Relaxed point defects in NbRe (Cmmm)

Each is one defect in a periodic cell, named by the atoms that it adds and removes. Nearby atoms may have rearranged, and its site needn't be the most stable one. Unless it was free, the lattice is the bulk crystal's, which may come from another functional.

Cr in place of one Nb atom (CrNb23Re24), relaxed in PBEsol:
48
Lattice="9.4661 0 0 3.1554 0 -8.9372 0 8.9855 -4.4686" pbc="T T T"
Re 6.304 6.743 -11.177
Re 9.473 6.744 -11.176
Re 3.154 6.756 -11.183
Nb 4.708 2.207 -8.936
Nb 7.889 2.242 -8.937
Nb 11.068 2.208 -8.938
Nb 3.155 4.489 -8.943
Nb 6.309 4.494 -8.937
Nb 9.468 4.498 -8.932
Nb 4.733 6.745 -8.94
Nb 7.889 6.743 -8.934
Nb 11.044 6.749 -8.936
Re 4.702 0 -6.731
Re 7.888 0 -6.704
Re 11.075 0 -6.733
Re 3.154 2.229 -6.717
Re 6.306 2.242 -6.708
Re 9.472 2.243 -6.706
Re 1.578 4.493 -6.703
Re 4.735 4.491 -6.707
Re 7.886 4.494 -6.699
Re 3.15 6.743 -6.7
Re 6.316 6.743 -6.698
Re 9.467 6.756 -6.689
Nb 3.154 0.001 -4.471
Nb 6.311 0 -4.469
Nb 9.467 -0.001 -4.466
Nb 1.578 2.237 -4.469
Nb 4.732 2.242 -4.471
Nb 7.889 2.24 -4.466
Nb 3.153 4.488 -4.474
Nb 6.312 4.492 -4.469
Nb 9.467 4.497 -4.463
Nb 4.733 6.743 -4.469
Nb 1.553 6.778 -4.468
Nb 7.913 6.778 -4.469
Re 1.546 0 -2.204
Re 4.733 0 -2.233
Re 7.919 0 -2.206
Re 3.148 2.242 -2.23
Re 6.317 2.243 -2.229
Re 9.467 2.229 -2.223
Re 1.584 4.492 -2.235
Re 4.733 4.493 -2.234
Re 7.882 4.493 -2.234
Cr 0 0 0
Nb 3.136 0 0.001
Nb 6.33 0 -0.001

Cr in place of one Re atom (CrNb24Re23), relaxed in PBEsol:
48
Lattice="9.4661 0 0 3.1554 0 -8.9372 0 8.9855 -4.4686" pbc="T T T"
Re 4.733 4.498 -11.172
Re 7.886 4.499 -11.171
Re 11.047 4.498 -11.172
Re 9.466 6.739 -11.172
Re 3.167 6.759 -11.171
Re 6.299 6.76 -11.172
Nb 3.164 0 -8.919
Nb 6.302 0 -8.92
Nb 9.466 0 -8.936
Nb 4.733 2.241 -8.93
Nb 7.886 2.244 -8.937
Nb 11.046 2.243 -8.937
Nb 3.157 4.493 -8.937
Nb 6.309 4.493 -8.937
Nb 9.466 4.493 -8.937
Nb 4.733 6.745 -8.945
Nb 7.886 6.742 -8.937
Nb 11.046 6.742 -8.938
Cr 4.733 0 -6.703
Re 7.878 0 -6.703
Re 11.054 0 -6.703
Re 3.167 2.226 -6.703
Re 6.299 2.226 -6.703
Re 9.466 2.247 -6.703
Re 1.58 4.486 -6.704
Re 4.733 4.487 -6.702
Re 7.885 4.487 -6.703
Re 3.156 6.74 -6.703
Re 6.309 6.74 -6.703
Re 9.467 6.74 -6.703
Nb 3.164 0 -4.486
Nb 6.302 0 -4.487
Nb 9.466 0 -4.47
Nb 1.58 2.244 -4.47
Nb 4.733 2.24 -4.475
Nb 7.887 2.243 -4.468
Nb 3.155 4.493 -4.469
Nb 6.31 4.492 -4.469
Nb 9.467 4.494 -4.468
Nb 1.578 6.745 -4.462
Nb 4.731 6.742 -4.467
Nb 7.89 6.742 -4.469
Re 1.582 0.001 -2.234
Re 4.728 -0.001 -2.234
Re 7.888 0 -2.234
Re 3.155 2.246 -2.234
Re 6.309 2.245 -2.235
Re 9.468 2.245 -2.234
